Relaxed structures: amorphous SiO2/HfO2 with an oxide layer of 50% Ta and 50% Zr

Each slab has the added oxide between SiO2 below and HfO2 above. Learned potentials melted, quenched and relaxed it. DFT then relaxed only its middle, for up to 12 steps.

A slab (Hf24O114Si24Ta4Zr4), relaxed in r2SCAN:
170
Lattice="10.5 0 0 0 10.5 0 0 0 29" pbc="T T F"
O 2.104 0.169 5.134
O 1.002 2.716 5.072
O 2.278 7.878 5.093
O 9.487 4.816 5.189
O 1.642 5.239 5.2
O 3.65 2.209 5.337
O 10.461 9.365 5.396
Si 0.465 4.179 5.614
Si 2.14 1.703 5.686
Si 1.547 9.244 5.675
O 7.857 9.764 5.742
O 6.905 5.936 5.837
O 4.192 6.049 5.779
Si 2.596 6.413 5.798
O 9.032 7.354 5.779
O 5.622 3.816 5.936
Si 8.516 5.862 6.05
O 6.033 1.217 6.108
Si 9.152 8.893 6.208
Si 4.952 2.414 6.284
Si 5.515 5.344 6.451
Si 6.982 0.121 6.811
O 0.287 3.91 7.204
O 2.01 1.713 7.322
O 1.738 9.137 7.279
O 2.138 6.531 7.353
O 8.753 5.523 7.614
O 6.092 9.52 7.641
O 8.085 0.843 7.794
O 4.447 2.524 7.835
O 9.304 9.105 7.843
O 5.449 5.414 8.087
O 3.814 0.083 8.202
Si 2.284 7.912 8.176
Si 9.769 4.477 8.304
Si 3.244 1.565 8.365
O 3.886 8.082 8.424
Si 4.805 9.402 8.612
Si 8.804 10.319 8.855
O 9.066 3.266 9.054
O 0.108 5.379 9.355
Si 5.687 5.008 9.651
O 1.641 7.854 9.676
O 9.989 0.425 9.779
O 2.696 1.889 9.808
O 6.763 3.821 10.01
O 7.651 10.065 9.977
O 5.165 9.505 10.168
O 4.35 4.472 10.377
O 6.151 6.357 10.403
Si 8.282 3.502 10.452
O 9.027 7.309 10.537
Si 9.947 5.989 10.685
Si 6.416 10.065 11.028
O 8.884 4.837 11.202
Si 1.833 7.388 11.224
Si 9.852 1.073 11.283
O 8.646 2.192 11.314
Si 2.242 2.308 11.285
O 2.082 3.92 11.397
O 3.145 6.477 11.463
O 0.796 1.702 11.633
Si 3.376 4.878 11.601
Zr 7.406 7.171 11.629
O 5.945 0.955 11.727
O 0.621 6.408 11.695
O 6.815 8.962 12.122
O 1.859 8.672 12.214
O 3.438 1.821 12.252
O 9.471 0.022 12.451
Si 4.793 1.191 12.875
O 3.896 4.54 13.104
O 7.706 6.101 13.284
O 4.422 10.265 13.519
Si 1.415 8.874 13.759
O 5.331 2.198 14.06
O 10.426 8.358 14.073
O 1.248 10.497 14.107
O 5.566 7.632 14.407
Ta 9.291 10.226 14.361
O 8.02 1.026 14.686
Ta 6.72 6.28 14.831
O 2.503 8.172 14.767
O 8.165 8.849 14.813
Ta 3.991 3.843 14.894
O 2.661 2.431 15.017
O 5.748 4.74 15.059
Zr 4.445 9.192 15.167
Ta 1.635 1.036 15.744
Zr 6.559 1.821 15.824
O 0.077 2.183 15.761
O 3.067 5.154 15.807
O 0.454 6.5 15.962
Zr 9.492 7.765 16.077
O 10.239 10.029 16.126
O 7.923 6.487 16.237
O 3.063 10.391 16.266
O 5.718 10.354 16.27
O 7.85 3.227 16.381
O 4.8 2.879 16.513
Hf 2.272 6.914 16.478
O 4.254 7.678 16.695
Hf 9.588 3.046 17.259
O 1.314 1.135 17.807
O 1.33 8.457 17.791
O 0.41 4.461 17.9
O 9.141 1.226 18.042
O 9.107 8.472 17.95
O 6.422 1.464 18.056
O 6.385 8.343 18.156
O 5.742 4.956 18.314
Hf 5.235 10.118 18.303
Hf 10.294 10.076 18.27
Hf 4.947 6.894 18.436
Hf 4.937 3.014 18.499
O 2.899 6.315 18.526
O 4.009 1.102 19.011
O 3.09 3.464 19.09
O 8.532 3.351 19.206
O 4.005 8.664 19.232
Hf 1.533 4.799 19.405
Hf 7.774 1.387 19.616
Hf 2.15 1.554 19.582
O 8.563 6.454 19.583
Hf 2.107 8.184 19.586
Hf 7.804 8.296 19.606
Hf 7.376 4.931 19.669
O 8.905 10.087 19.869
O 1.191 10.096 19.967
O 6.34 10.211 20.013
O 6.169 3.042 20.146
O 0.848 3.01 20.173
O 0.954 6.617 20.165
O 6.065 6.698 20.169
O 2.15 1.362 21.763
O 7.397 1.358 21.751
O 2.153 4.86 21.77
O 7.4 4.865 21.753
O 2.15 8.355 21.763
O 7.398 8.357 21.758
O 4.87 1.351 21.951
O 10.126 1.361 21.953
O 4.875 4.854 21.96
O 10.127 4.857 21.957
O 4.874 8.351 21.957
O 10.125 8.358 21.951
Hf 5.987 3.102 22.235
Hf 0.744 6.608 22.248
Hf 5.992 6.604 22.245
Hf 0.741 10.108 22.242
Hf 5.988 10.103 22.24
Hf 0.743 3.109 22.251
Hf 3.406 1.35 23.348
Hf 8.653 1.357 23.337
Hf 8.653 4.857 23.34
Hf 3.406 8.349 23.348
Hf 8.656 8.358 23.339
Hf 3.409 4.851 23.353
O 2.114 3.102 23.726
O 7.362 3.11 23.702
O 2.114 6.609 23.725
O 7.363 6.609 23.719
O 2.114 10.107 23.714
O 7.362 10.113 23.709
O 4.558 3.097 23.77
O 9.801 3.106 23.772
O 4.557 6.599 23.775
O 9.803 6.609 23.766
O 4.557 10.1 23.773
O 9.803 10.108 23.765

A slab (Hf24O114Si24Ta4Zr4), relaxed in r2SCAN:
170
Lattice="10.5 0 0 0 10.5 0 0 0 29" pbc="T T F"
O 3.56 4.599 5.013
O 1.228 3.155 5.216
O 5.62 2.829 5.34
O 6.222 5.467 5.268
O 1.014 5.761 5.366
O 0.452 0.403 5.611
O 6.392 0.08 5.724
Si 5.069 4.354 5.66
Si 2.032 4.522 5.665
O 8.871 6.285 5.681
O 6.923 8.059 5.789
O 0.21 8.219 5.871
Si 7.275 6.494 6.022
Si 0.953 1.858 6.177
Si 10.4 6.647 6.168
Si 6.131 1.59 6.292
Si 10.399 9.663 6.544
Si 7.186 9.444 6.603
O 8.786 9.761 6.714
O 2.431 1.623 6.787
O 7.603 1.926 6.851
O 10.278 2.245 7.231
O 4.848 4.446 7.267
O 2.263 4.556 7.277
O 5.017 1.381 7.445
O 8.531 4.134 7.607
O 7.056 6.276 7.614
Si 8.781 2.547 7.739
O 0.083 6.417 7.778
Si 3.51 1.493 7.979
O 0.661 9.747 7.989
O 6.623 9.384 8.139
Si 3.548 4.322 8.236
Si 7.683 5.137 8.545
O 3.064 0.186 8.788
O 3.448 2.837 8.883
Si 1.454 0.121 9.173
O 8.539 1.971 9.235
Si 10.389 5.749 9.251
O 0.401 4.204 9.381
O 3.58 5.399 9.384
O 6.621 4.449 9.534
O 8.799 5.791 9.54
O 1.095 1.663 9.684
Si 6.467 9.29 9.752
O 6.486 0.374 10.181
O 5.102 8.478 10.194
O 1.204 9.681 10.447
Si 7.74 1.365 10.533
Si 0.97 3.122 10.468
O 0.608 6.597 10.453
O 7.711 8.576 10.517
Si 3.527 4.938 10.941
O 2.311 3.852 11.106
Si 6.467 4.077 11.114
O 8.797 0.497 11.395
O 7.098 2.613 11.353
O 4.874 4.151 11.363
Si 4.366 7.893 11.532
O 3.547 6.453 11.559
O 10.388 2.962 11.675
Zr 8.993 9.115 11.931
O 3.257 9.004 11.976
Si 1.759 9.551 11.967
O 7.227 5.126 12.094
Si 0.466 6.719 12.078
O 9.327 6.739 12.364
O 0.665 8.363 12.425
O 1.47 0.459 12.7
O 5.459 7.667 12.68
O 1.279 5.671 12.916
Si 8.348 5.646 13.145
Si 10.147 3.071 13.287
O 9.351 4.47 13.606
O 8.373 9.095 13.69
O 9.268 1.954 14.037
O 1.154 3.015 13.977
O 5.021 4.449 14.023
Zr 5.305 6.549 14.293
O 7.585 6.384 14.371
Ta 1.846 1.085 14.55
O 2.313 9.674 14.683
Hf 1.725 5.102 14.892
O 3.363 6.731 14.916
O 3.501 1.832 14.963
O 6.521 2.275 15.137
O 0.852 6.845 15.28
Ta 4.92 3.238 15.402
O 5.83 8.046 15.422
Hf 7.692 8.398 15.48
Zr 8.32 1.784 15.821
Ta 2.174 8.15 15.8
O 0.592 0.914 15.883
O 3.288 4.33 16.084
O 7.706 10.346 16.136
O 0.545 4.409 16.296
O 5.753 4.431 16.635
O 0.661 8.993 16.698
O 3.412 8.845 17.04
O 8.162 3.185 17.342
O 8.137 8.037 17.387
O 9.273 1.015 17.733
O 5.058 1.559 17.662
O 2.206 6.592 17.66
O 2.142 1.223 17.844
Hf 4.004 5.272 17.846
O 5.648 6.532 17.885
Ta 0.526 10.468 17.855
Hf 0.599 5.161 18.07
O 9.106 5.72 18.113
Hf 7.154 4.926 18.211
O 5.789 9.542 18.181
Hf 7.769 9.992 18.269
Hf 3.902 10.365 18.269
O 2.45 4.185 18.702
O 9.731 9.333 18.881
O 5.17 4.148 19.026
O 1.82 9.579 18.977
Hf 9.028 2.414 19.291
O 0.143 3.596 19.259
Hf 9 7.439 19.317
Zr 5.69 2.314 19.384
Hf 1.959 2.414 19.444
Hf 5.687 7.841 19.425
Hf 2.336 7.718 19.456
O 7.412 1.019 19.718
O 7.471 3.599 19.712
O 0.465 6.657 19.75
O 0.325 1.155 19.81
O 3.874 6.392 19.802
O 3.996 8.945 19.797
O 3.818 1.319 19.905
O 7.297 6.274 19.857
O 7.469 8.749 19.852
O 2.117 2.255 21.527
O 5.62 2.259 21.524
O 9.111 2.262 21.529
O 2.133 7.504 21.52
O 5.626 7.508 21.52
O 9.119 7.509 21.527
O 2.125 4.977 21.72
O 5.625 4.98 21.723
O 9.125 4.983 21.73
O 2.122 10.229 21.716
O 5.626 10.232 21.715
O 9.124 10.232 21.719
Hf 0.373 0.845 22.01
Hf 3.873 0.847 22.005
Hf 7.373 0.851 22.008
Hf 0.378 6.093 22.01
Hf 3.877 6.096 22.007
Hf 7.374 6.099 22.012
Hf 2.123 3.509 23.113
Hf 5.622 3.509 23.113
Hf 9.121 3.51 23.117
Hf 2.127 8.758 23.105
Hf 5.626 8.761 23.105
Hf 9.124 8.762 23.11
O 0.367 2.213 23.483
O 3.872 2.215 23.48
O 7.366 2.217 23.485
O 0.377 4.655 23.542
O 3.871 4.659 23.538
O 7.372 4.66 23.542
O 0.382 7.464 23.477
O 3.881 7.466 23.478
O 7.371 7.468 23.485
O 0.375 9.904 23.536
O 3.874 9.908 23.53
O 7.376 9.911 23.533

A slab (Hf24O114Si24Ta4Zr4), relaxed in r2SCAN:
170
Lattice="10.5 0 0 0 10.5 0 0 0 29" pbc="T T F"
O 8.038 7.598 5.054
O 1.297 8.131 5.14
O 9.515 9.741 5.077
O 1.598 0.231 5.304
O 1.614 5.299 5.257
O 8.597 4.931 5.44
O 6.602 9.758 5.533
O 2.584 2.646 5.554
Si 0.568 9.525 5.637
Si 8.099 9.102 5.684
O 4.185 0.449 6.015
Si 8.619 6.443 6.018
Si 1.216 6.733 5.98
Si 2.69 1.112 6.137
O 0.085 3.268 6.052
Si 1.607 3.85 6.062
O 10.165 6.702 6.42
Si 9.147 3.828 6.515
O 7.977 2.748 6.681
Si 5.559 10.349 6.673
O 2.138 6.81 7.315
O 8.351 9.051 7.296
O 0.426 9.484 7.264
O 6.371 1.012 7.42
O 7.773 6.522 7.391
O 2.039 4.202 7.58
O 2.243 1.185 7.706
O 9.152 0.88 7.881
Si 7.746 1.691 7.877
O 5.19 9.317 7.905
O 9.245 4.48 8.024
Si 9.56 9.828 8.051
Si 2.451 5.575 8.328
Si 8.066 5.465 8.571
O 4.051 5.562 8.574
O 6.657 4.666 8.651
Si 2.423 0.551 9.163
O 7.613 2.393 9.305
Si 5.245 4.797 9.44
O 3.983 0.486 9.497
O 1.988 9.528 9.531
Si 5.204 9.912 9.478
O 9.692 9.414 9.57
O 1.682 5.343 9.781
O 8.304 6.322 9.911
O 5.135 3.217 9.952
O 6.267 0.477 10.121
O 1.572 1.517 10.116
Si 6.365 2.131 10.303
O 5.255 8.58 10.41
O 5.273 5.869 10.673
O 2.986 7.526 10.867
Si 2.236 8.942 11.036
Si 4.583 7.278 11.146
O 0.274 3.383 11.241
Si 0.929 4.924 11.171
Si 9.899 9.5 11.158
Si 0.678 1.804 11.419
O 10.303 6.052 11.421
Si 8.846 6.742 11.38
O 9.994 0.621 11.547
O 8.816 8.372 11.667
O 0.773 8.824 11.687
O 6.904 2.436 11.789
O 3.065 9.973 11.995
O 1.829 5.01 12.53
O 7.956 6.029 12.53
O 1.652 1.607 12.73
O 4.358 1.733 12.74
O 4.678 7.152 12.737
Si 3.078 0.805 12.937
Zr 6.267 1.896 13.54
O 6.282 10.339 13.521
O 6.754 4.473 14.075
Hf 5.406 5.973 14.129
O 10.121 4.226 14.24
Ta 8.577 5.331 14.254
O 9.63 6.925 14.301
Ta 1.521 4.682 14.422
O 3.694 4.732 14.383
O 3.167 0.299 14.523
O 6.421 7.648 14.597
Si 6.605 9.241 14.64
O 7.859 1.781 14.819
O 8.165 9.395 15.166
O 5.026 2.296 15.389
O 2.124 3.25 15.512
O 1.445 5.933 15.724
Zr 9.085 0.724 15.891
O 5.72 9.76 15.95
O 8.098 5.896 16.029
Hf 9.249 7.825 16.001
Ta 4.162 0.495 16.101
Ta 4.011 3.811 16.098
O 5.106 5.551 16.141
O 10.45 9.534 16.311
O 0.045 1.831 16.394
O 3.344 1.941 17.207
O 3.217 9.876 17.214
O 10.472 7.376 17.613
O 8.094 0.691 17.737
Hf 1.308 2.532 17.711
O 5.296 3.806 17.701
O 2.808 4.359 17.668
O 7.954 7.902 17.66
O 5.397 0.71 17.837
O 0.15 4.253 17.76
Zr 6.48 5.774 17.785
O 2.55 7.523 17.877
O 5.464 7.635 17.875
Hf 1.3 9.194 17.879
O 7.752 3.99 17.963
Hf 1.328 5.872 18.078
Zr 6.43 9.366 18.17
O 1.456 0.625 18.429
Hf 6.557 2.318 18.366
Hf 3.58 0.628 19.241
O 10.287 2.368 19.303
Hf 9.252 4.169 19.295
Hf 3.959 7.603 19.32
Hf 9.137 7.569 19.339
O 10.276 9.325 19.315
Hf 9.343 0.625 19.45
Hf 3.954 4.049 19.41
O 5.086 5.752 19.367
O 10.353 5.917 19.615
O 7.779 5.966 19.64
O 4.97 9.443 19.551
O 5.086 2.33 19.73
O 2.522 2.49 19.743
O 2.546 5.792 19.795
O 2.518 9.294 19.785
O 7.757 9.406 19.789
O 7.841 2.242 19.872
O 3.667 0.614 21.442
O 8.918 0.614 21.446
O 3.665 4.114 21.444
O 8.917 4.113 21.448
O 3.667 7.614 21.441
O 8.919 7.612 21.446
O 1.139 0.614 21.634
O 6.389 0.614 21.638
O 1.137 4.114 21.639
O 6.387 4.112 21.638
O 1.138 7.614 21.637
O 6.391 7.613 21.637
Hf 2.253 2.365 21.925
Hf 7.505 2.364 21.93
Hf 2.253 5.865 21.924
Hf 7.504 5.862 21.928
Hf 2.255 9.364 21.923
Hf 7.505 9.363 21.928
Hf 4.917 0.612 23.028
Hf 10.17 0.612 23.029
Hf 4.916 4.111 23.029
Hf 10.167 4.113 23.032
Hf 4.918 7.612 23.025
Hf 10.168 7.613 23.03
O 3.622 2.365 23.4
O 8.874 2.365 23.405
O 3.621 5.868 23.399
O 8.872 5.865 23.404
O 3.623 9.367 23.398
O 8.873 9.366 23.403
O 0.815 2.362 23.452
O 6.064 2.363 23.455
O 0.815 5.864 23.453
O 6.062 5.861 23.45
O 0.816 9.364 23.451
O 6.064 9.362 23.451

A slab (Hf24O114Si24Ta4Zr4), relaxed in r2SCAN:
170
Lattice="10.5 0 0 0 10.5 0 0 0 30" pbc="T T F"
O 6.117 7.909 5.539
O 3.55 8.438 5.477
O 8.722 7.001 5.71
O 0.806 8.001 5.671
O 2.307 5.9 5.918
O 5.354 0.035 6.136
Si 2.321 7.546 6.099
O 6.654 5.325 6.179
Si 4.986 8.916 6.164
Si 7.18 6.887 6.269
O 6.625 2.439 6.541
Si 10.06 7.42 6.576
O 7.717 10.283 7.005
Si 6.469 0.862 7.061
O 0.992 3.598 7.112
Si 6.401 3.985 7.122
Si 1.484 5.181 7.167
O 0.138 6.085 7.336
O 9.618 8.591 7.627
O 4.889 4.062 7.691
O 2.421 7.739 7.714
O 7.299 7.582 7.755
O 4.834 8.659 7.77
Si 8.091 9.01 7.992
O 7.447 4.266 8.321
Si 1.266 2.675 8.447
O 2.571 5.163 8.393
O 0.709 1.144 8.559
O 2.889 2.609 8.638
Si 3.432 8.661 8.564
O 2.777 10.134 8.557
O 6.251 1.048 8.686
Si 3.678 4.028 8.758
Si 1.55 0.125 9.518
O 7.745 9.44 9.485
O 0.584 3.506 9.68
Si 7.497 4.831 9.813
Si 6.941 0.26 9.953
O 8.843 5.685 9.989
O 3.707 8.14 10.021
O 0.662 9.391 10.071
O 6.226 5.772 10.207
O 4.196 4.246 10.294
O 8.084 1.113 10.681
O 2.021 0.825 10.896
O 7.562 3.607 10.863
O 5.802 10.322 10.986
Si 5.035 5.295 11.217
Si 0.554 3.617 11.296
Si 9.412 6.088 11.438
O 9.796 7.618 11.354
Si 0.51 8.646 11.506
Si 8.28 2.386 11.633
Si 3.415 7.873 11.57
O 9.859 2.655 11.836
O 0.179 5.128 11.801
O 4.092 6.448 11.831
O 1.841 7.784 11.842
O 2.01 3.205 11.87
O 4.129 1.35 12.235
Si 2.53 1.683 12.181
Si 4.925 10.439 12.326
O 4.009 9.108 12.429
O 5.805 4.791 12.567
O 8.31 5.885 12.62
O 0.169 9.548 12.788
O 7.54 2.122 13.048
Si 6.883 5.668 13.416
O 1.978 1.351 13.636
O 5.864 10.408 13.661
O 6.281 7.011 14.023
O 8.176 9.076 14.196
O 7.503 4.716 14.592
Ta 9.944 9.368 14.569
Ta 6.732 1.451 14.651
O 0.127 3.4 14.695
O 9.709 0.756 14.984
O 10.013 7.191 14.967
O 5.121 2.16 15.058
Hf 9.794 5.07 15.085
Zr 6.327 8.69 15.157
O 1.409 9.86 15.321
Zr 1.232 1.878 15.391
O 4.276 8.937 15.658
O 7.737 2.599 15.912
O 7.097 0.167 16.019
Si 7.246 4.169 16.172
O 2.433 3.538 16.327
O 5.727 4.239 16.628
O 0.582 5.436 16.552
O 9.617 9.232 16.567
Ta 2.801 9.542 16.55
O 3.05 0.965 16.655
O 8.555 4.966 16.726
Hf 4.246 2.78 16.837
O 6.779 8.094 16.918
Hf 8.998 0.719 16.988
Zr 10.137 7.299 17.056
O 1.548 8.044 17.18
O 0.368 1.442 17.27
Zr 1.755 4.701 18.149
O 5.357 2.183 18.411
O 8.356 2.188 18.465
O 8.652 7.218 18.491
O 3.242 9.428 18.522
O 2.988 2.976 18.652
O 3.039 6.22 18.739
O 8.415 10.118 18.683
O 5.955 6.38 18.773
O 5.866 9.768 18.816
Ta 6.803 7.972 18.875
O 0.464 6.275 18.95
Hf 1.475 1.428 19.111
O 0.791 9.926 19.053
Hf 6.774 0.998 19.219
O 0.488 3.39 19.176
Hf 1.748 8.019 19.269
Hf 9.284 2.85 20.17
Hf 4.296 2.88 20.307
Hf 4.47 6.09 20.259
Hf 9.399 6.541 20.279
Hf 4.351 9.763 20.288
Hf 9.653 9.909 20.312
O 5.504 4.398 20.385
O 0.076 1.267 20.513
O 5.439 8.034 20.464
O 2.857 1.044 20.582
O 8.597 4.684 20.621
O 0.169 8.12 20.624
O 5.413 1.055 20.697
O 8.067 8.133 20.662
O 8.104 1.137 20.792
O 2.966 4.554 20.773
O 2.967 8.158 20.798
O 4.069 2.864 22.399
O 9.318 2.861 22.397
O 4.069 6.353 22.397
O 9.318 6.358 22.397
O 4.072 9.854 22.393
O 9.324 9.856 22.397
O 1.539 2.857 22.588
O 6.789 2.858 22.591
O 1.54 6.355 22.588
O 6.79 6.356 22.593
O 1.544 9.857 22.595
O 6.795 9.855 22.585
Hf 2.655 1.108 22.878
Hf 7.907 1.108 22.873
Hf 2.659 4.607 22.88
Hf 7.908 4.607 22.88
Hf 2.659 8.105 22.875
Hf 7.91 8.106 22.879
Hf 0.07 2.857 23.982
Hf 5.321 2.856 23.984
Hf 0.072 6.356 23.983
Hf 5.321 6.354 23.985
Hf 0.071 9.855 23.984
Hf 5.324 9.854 23.977
O 4.024 1.109 24.349
O 9.272 1.11 24.35
O 4.028 8.107 24.348
O 1.215 1.108 24.407
O 6.465 1.103 24.398
O 1.219 4.604 24.405
O 4.025 4.614 24.358
O 6.469 4.603 24.409
O 9.276 4.614 24.355
O 1.22 8.104 24.405
O 6.471 8.108 24.406
O 9.278 8.108 24.354

A slab (Hf24O114Si24Ta4Zr4), relaxed in r2SCAN:
170
Lattice="10.5 0 0 0 10.5 0 0 0 30" pbc="T T F"
O 10.174 3.996 5.461
O 0.719 6.55 5.529
O 10.313 9.225 5.622
O 7.575 3.194 5.763
O 2.319 4.42 5.839
O 6.128 1.006 5.939
O 9.475 1.37 5.852
O 4.923 3.544 6.114
Si 0.816 5 6.093
Si 9.132 2.937 6.169
Si 0.765 8.012 6.232
O 2.261 8.677 6.293
Si 6.217 2.586 6.44
O 4.152 6.164 6.382
Si 10.264 0.127 6.506
O 5.412 8.695 6.516
Si 3.755 4.588 6.612
O 3.888 0.28 6.692
O 1.303 0.606 6.722
Si 5.433 10.312 6.833
Si 2.505 10.096 7.095
Si 4.936 7.294 7.258
O 0.504 5.069 7.691
O 6.242 6.45 7.705
O 9.269 3.171 7.774
O 0.287 7.834 7.777
O 9.679 10.195 7.969
O 6.409 2.52 8.065
O 8.171 8.088 8.126
O 3.454 4.271 8.176
O 6.099 10.469 8.316
Si 9.619 8.668 8.527
Si 9.75 4.507 8.559
O 4.032 7.667 8.562
O 8.523 5.543 8.685
Si 7.463 6.754 8.698
O 2.544 9.824 8.687
Si 6.594 1.3 9.126
Si 3.274 8.681 9.6
Si 2.973 4.195 9.71
O 8.012 0.91 9.766
O 0.098 1.218 9.845
O 2.102 2.84 9.845
O 10.176 3.918 10.003
O 1.991 5.437 10.052
O 9.627 9.137 10.1
O 6.91 7.041 10.166
Si 9.381 0.262 10.345
O 5.6 1.74 10.308
Si 0.611 2.641 10.405
O 2.091 7.978 10.451
O 4.346 9.213 10.7
O 4.125 4.205 10.853
Si 1.956 6.557 11.215
Si 6.869 6.798 11.76
Si 5.454 1.563 11.894
O 9.338 0.469 11.96
O 0.579 2.524 12.025
O 0.561 6.484 12.018
O 5.939 5.535 12.083
O 3.288 6.318 12.125
Si 4.386 5.09 12.212
O 8.377 6.512 12.246
Si 5.033 9.231 12.184
O 5.952 0.07 12.295
O 3.924 1.666 12.363
O 6.117 8.064 12.425
O 6.467 2.609 12.669
Si 10.293 1.385 12.893
Si 9.797 6.671 13.024
O 3.871 9.324 13.345
O 0.9 0.515 13.649
O 4.263 4.362 13.636
O 9.824 8.196 13.626
Zr 2.847 0.854 13.81
O 9.305 2.206 13.898
Ta 7.525 2.617 14.229
O 9.857 5.66 14.286
O 4.314 6.928 14.782
O 2.868 2.333 15.067
O 6.891 1.216 15.155
O 1.562 8.323 15.159
O 7.537 4.13 15.295
Ta 3.391 8.452 15.279
Zr 4.264 5.005 15.547
Ta 9.875 8.37 15.51
O 3.479 10.411 15.567
O 8.343 7.342 15.76
O 8.987 9.923 15.984
Zr 8.988 5.413 16.118
O 2.517 5.367 16.317
O 5.827 8.576 16.496
Hf 6.955 10.168 16.523
Zr 3.452 1.61 16.811
O 4.566 3.409 16.831
O 10.322 4.14 16.849
O 0.045 7.088 16.867
O 5.313 0.762 17.216
O 5.641 5.683 17.186
O 3.354 7.944 17.151
O 1.51 0.971 17.604
Hf 1.819 6.641 17.613
Hf 5.339 7.489 18.096
O 8.706 5.443 18.418
O 7.285 10.229 18.438
O 9.261 2.108 18.709
Hf 5.066 4.175 18.727
Hf 10.191 4.047 18.779
O 3.82 5.941 18.799
O 9.858 9.652 18.832
O 3.863 2.168 18.862
Ta 0.253 0.776 18.975
O 4.548 9.308 19.084
O 1.214 5.339 19.169
Hf 5.51 0.671 19.256
O 6.405 2.61 19.305
O 6.997 7.741 19.373
O 1.922 7.758 19.533
O 0.97 2.682 19.747
O 6.218 5.199 19.965
Hf 8.266 9.354 20.132
O 1.66 0.277 20.241
Hf 7.953 6.025 20.193
Hf 8.046 2.171 20.407
Hf 2.724 5.984 20.431
Hf 3.03 9.199 20.36
Hf 2.711 2.173 20.469
O 6.91 0.444 20.722
O 3.67 4.066 20.699
O 9.021 4.073 20.704
O 9.431 0.644 20.844
O 4.097 0.609 20.9
O 9.13 7.617 20.875
O 3.992 7.501 20.988
O 2.826 2.33 22.514
O 8.076 2.332 22.518
O 2.817 5.816 22.517
O 8.067 5.816 22.519
O 2.824 9.32 22.516
O 8.076 9.32 22.517
O 0.1 2.322 22.709
O 5.351 2.325 22.711
O 0.094 5.818 22.713
O 5.343 5.824 22.718
O 0.1 9.317 22.705
O 5.346 9.321 22.712
Hf 4.236 0.575 23
Hf 9.487 0.569 22.999
Hf 4.23 4.073 23.004
Hf 9.477 4.069 23.004
Hf 4.23 7.572 23.004
Hf 9.482 7.567 23.001
Hf 1.567 2.321 24.096
Hf 6.819 2.324 24.101
Hf 1.562 5.817 24.1
Hf 6.814 5.822 24.104
Hf 1.566 9.317 24.096
Hf 6.816 9.321 24.098
O 0.419 0.567 24.524
O 2.858 0.573 24.465
O 5.67 0.573 24.526
O 8.11 0.574 24.465
O 0.412 4.068 24.53
O 2.854 4.07 24.474
O 5.663 4.073 24.533
O 8.104 4.073 24.48
O 0.415 7.57 24.529
O 2.854 7.569 24.471
O 5.665 7.576 24.534
O 8.107 7.569 24.47
